Relaxed surfaces of CuB6Se2 (C2/c)

Miller indices refer to the conventional cell with roughly a = 6.0 Å, b = 18.5 Å, c = 8.0 Å, beta = 90.2°. A slab's termination, or an adsorbate's site, needn't be the most stable one. Unless it was free, the lattice is the bulk crystal's, which may come from another functional.

A (010) slab (48 B, 8 Cu and 16 Se atoms), relaxed in r2SCAN with the first 40 atoms held:
72
Lattice="5.984 0 0 -0.0277 8.0544 0 0 0 32.8516" pbc="T T F"
B 3.538 5.395 11.544
B 5.402 5.395 11.544
B 0.54 6.686 11.544
B 2.405 6.686 11.544
B 0.56 1.368 12.636
B 2.424 1.368 12.636
B 3.546 2.659 12.636
B 5.41 2.659 12.636
B 3.074 4.318 12.922
B 5.868 4.32 12.919
B 0.074 7.762 12.919
B 2.868 7.764 12.922
B 4.469 5.319 13.07
B 1.473 6.763 13.07
B 1.5 0.385 13.797
B 4.47 3.642 13.797
Se 1.479 4.94 14.018
Se 4.463 7.141 14.018
Se 1.353 0.746 15.77
Se 4.617 3.281 15.77
Cu 3.737 1.038 16.426
Cu 2.233 2.989 16.426
Cu 3.724 5.065 17.11
Cu 2.219 7.017 17.11
Se 1.339 4.774 17.766
Se 4.603 7.308 17.766
Se 1.493 0.913 19.518
Se 4.477 3.114 19.518
B 1.486 4.412 19.739
B 4.456 7.669 19.739
B 4.483 1.292 20.465
B 1.487 2.735 20.465
B 3.088 0.291 20.614
B 5.882 0.292 20.616
B 0.088 3.735 20.616
B 2.882 3.737 20.614
B 0.546 5.395 20.9
B 2.41 5.395 20.899
B 3.532 6.686 20.899
B 5.397 6.686 20.9
Cu 5.936 5.947 8.119
Cu 3.163 6.119 8.106
Cu 4.693 7.943 8.084
Se 4.455 4.228 8.349
Se 1.466 7.656 8.33
Se 4.487 0.937 10.204
Se 1.484 3.109 10.157
B 4.472 4.366 10.387
B 1.468 7.699 10.387
B 1.492 1.307 11.121
B 4.478 2.748 11.141
B 0.105 0.295 11.267
B 2.883 0.296 11.265
B 3.072 3.732 11.269
B 5.878 3.734 11.268
B 3.549 1.367 21.99
B 5.412 1.366 21.998
B 0.558 2.661 21.998
B 2.421 2.661 21.99
B 0.087 4.321 22.283
B 2.887 4.326 22.269
B 3.055 7.756 22.269
B 5.856 7.761 22.283
B 1.482 5.327 22.42
B 4.46 6.755 22.42
B 4.467 0.372 23.162
B 1.503 3.655 23.162
Se 4.475 4.946 23.382
Se 1.468 7.136 23.382
Se 4.287 0.597 25.137
Se 1.683 3.43 25.137
Cu -0.007 2.013 25.263

A (010) slab (48 B, 8 Cu and 16 Se atoms), relaxed in r2SCAN with the first 40 atoms held:
72
Lattice="5.984 0 0 -0.0277 8.0544 0 0 0 32.8516" pbc="T T F"
B 3.538 5.395 11.544
B 5.402 5.395 11.544
B 0.54 6.686 11.544
B 2.405 6.686 11.544
B 0.56 1.368 12.636
B 2.424 1.368 12.636
B 3.546 2.659 12.636
B 5.41 2.659 12.636
B 3.074 4.318 12.922
B 5.868 4.32 12.919
B 0.074 7.762 12.919
B 2.868 7.764 12.922
B 4.469 5.319 13.07
B 1.473 6.763 13.07
B 1.5 0.385 13.797
B 4.47 3.642 13.797
Se 1.479 4.94 14.018
Se 4.463 7.141 14.018
Se 1.353 0.746 15.77
Se 4.617 3.281 15.77
Cu 3.737 1.038 16.426
Cu 2.233 2.989 16.426
Cu 3.724 5.065 17.11
Cu 2.219 7.017 17.11
Se 1.339 4.774 17.766
Se 4.603 7.308 17.766
Se 1.493 0.913 19.518
Se 4.477 3.114 19.518
B 1.486 4.412 19.739
B 4.456 7.669 19.739
B 4.483 1.292 20.465
B 1.487 2.735 20.465
B 3.088 0.291 20.614
B 5.882 0.292 20.616
B 0.088 3.735 20.616
B 2.882 3.737 20.614
B 0.546 5.395 20.9
B 2.41 5.395 20.899
B 3.532 6.686 20.899
B 5.397 6.686 20.9
Cu 5.868 5.993 8.114
Cu 3.144 6.077 8.11
Cu 4.578 7.958 8.078
Se 1.47 7.635 8.327
Se 4.46 4.203 8.35
Se 4.487 0.943 10.205
Se 1.484 3.109 10.158
B 4.472 4.364 10.385
B 1.469 7.697 10.384
B 1.492 1.307 11.12
B 4.478 2.748 11.144
B 0.106 0.295 11.265
B 2.884 0.296 11.265
B 3.072 3.732 11.27
B 5.878 3.734 11.268
B 3.549 1.367 21.99
B 5.412 1.366 21.998
B 0.558 2.661 21.998
B 2.421 2.661 21.99
B 0.087 4.321 22.283
B 2.887 4.326 22.269
B 3.055 7.756 22.269
B 5.856 7.761 22.283
B 1.482 5.327 22.42
B 4.46 6.755 22.42
B 4.468 0.372 23.163
B 1.502 3.656 23.163
Se 4.475 4.946 23.382
Se 1.468 7.136 23.382
Se 4.288 0.595 25.138
Se 1.682 3.432 25.138
Cu -0.007 2.013 25.263

A (010) slab (48 B, 8 Cu and 16 Se atoms), relaxed in r2SCAN:
72
Lattice="5.984 0 0 -0.0277 8.0544 0 0 0 32.1674" pbc="T T F"
Se 4.447 4.663 7.698
Cu 0.805 5.159 7.72
Cu 5.138 6.922 7.72
Se 1.496 7.419 7.698
Se 4.489 0.892 9.469
Se 1.481 3.135 9.469
B 4.47 4.405 9.69
B 1.473 7.676 9.69
B 1.493 1.29 10.424
B 4.477 2.737 10.424
B 0.101 0.291 10.576
B 2.892 0.291 10.572
B 3.078 3.736 10.572
B 5.869 3.736 10.576
B 3.538 5.396 10.854
B 5.398 5.395 10.858
B 0.544 6.687 10.858
B 2.404 6.686 10.854
B 0.561 1.37 11.949
B 2.425 1.369 11.948
B 3.545 2.658 11.948
B 5.409 2.658 11.949
B 3.072 4.318 12.233
B 5.866 4.32 12.234
B 0.077 7.762 12.234
B 2.87 7.763 12.233
B 4.467 5.319 12.384
B 1.475 6.763 12.384
B 1.502 0.387 13.11
B 4.468 3.64 13.11
Se 1.478 4.941 13.331
Se 4.464 7.141 13.331
Se 1.354 0.748 15.083
Se 4.616 3.279 15.083
Cu 3.739 1.039 15.75
Cu 2.232 2.989 15.75
Cu 3.725 5.066 16.417
Cu 2.218 7.016 16.417
Se 1.34 4.775 17.084
Se 4.603 7.306 17.084
Se 1.492 0.914 18.837
Se 4.478 3.114 18.837
B 1.489 4.414 19.058
B 4.454 7.667 19.058
B 4.481 1.291 19.784
B 1.489 2.736 19.784
B 3.086 0.291 19.935
B 5.88 0.293 19.934
B 0.09 3.734 19.934
B 2.884 3.736 19.935
B 0.548 5.397 20.218
B 2.411 5.396 20.22
B 3.531 6.686 20.22
B 5.395 6.685 20.218
B 3.552 1.369 21.313
B 5.412 1.368 21.31
B 0.558 2.659 21.31
B 2.418 2.659 21.313
B 0.087 4.318 21.591
B 2.878 4.318 21.596
B 3.064 7.763 21.596
B 5.855 7.764 21.591
B 1.479 5.317 21.744
B 4.463 6.764 21.744
B 4.483 0.378 22.477
B 1.487 3.649 22.477
Se 4.475 4.92 22.698
Se 1.467 7.162 22.698
Cu 0.819 1.132 24.448
Cu 5.151 2.895 24.448
Se 4.461 0.636 24.47
Se 1.509 3.391 24.47
